Relaxed point defects in Nb2O5 (Pnma)

Each is one defect in a periodic cell, named by the atoms that it adds and removes. Nearby atoms may have rearranged, and its site needn't be the most stable one. Unless it was free, the lattice is the bulk crystal's, which may come from another functional.

One interstitial He atom (HeNb16O40), relaxed in r2SCAN with the lattice free:
57
Lattice="0 7.5162 0 6.8931 -11.2743 0.0153 -13.82 33.8229 -15.1892" pbc="T T T"
O -6.819 23.488 -14.361
O -6.75 27.246 -14.368
O -11.574 32.918 -14.151
O -11.574 36.607 -14.151
Nb -6.515 21.611 -13.836
Nb -6.515 25.365 -13.836
O -8.631 25.434 -13.531
O -8.631 29.058 -13.531
Nb -10.21 29.112 -12.716
Nb -10.21 32.897 -12.716
O -10.6 31.004 -12.467
O -10.625 27.246 -12.373
He -8.121 23.488 -12.123
O -6.33 21.638 -12.007
O -6.33 25.338 -12.007
O -9.594 25.337 -10.765
O -9.594 29.156 -10.765
O -7.109 19.73 -10.316
O -6.981 23.488 -10.141
Nb -6.686 21.588 -10.008
Nb -6.686 25.388 -10.008
O -5.039 17.939 -9.321
O -5.039 21.521 -9.321
Nb -2.969 14.092 -8.928
Nb -2.969 17.852 -8.928
O -1.143 10.289 -8.549
O -1.143 14.139 -8.549
O -3.202 12.214 -8.378
O -3.298 15.972 -8.428
O -3.636 14.095 -6.789
O -3.636 17.849 -6.789
O -5.754 15.972 -6.622
O -5.745 19.73 -6.616
Nb -3.913 12.214 -6.267
Nb -3.923 15.972 -6.269
O -1.833 8.456 -5.884
O -1.828 12.214 -5.863
Nb -0.205 8.456 -5.153
Nb -0.198 4.698 -5.145
O 0.185 6.579 -4.881
O 0.185 10.333 -4.881
O 2.721 0.94 -4.429
O 2.709 4.698 -4.433
O -0.667 4.698 -3.169
O -0.684 8.456 -3.175
O 3.626 -0.939 -2.742
O 3.626 2.818 -2.742
Nb 3.236 -2.819 -2.465
Nb 3.233 0.94 -2.462
O 1.626 0.94 -1.694
O 1.633 4.698 -1.694
Nb -0.472 8.456 -1.351
Nb -0.466 4.698 -1.345
O 4.591 -6.577 -1.023
O 4.587 -2.819 -1.019
O -0.191 2.818 -0.817
O -0.191 6.578 -0.817
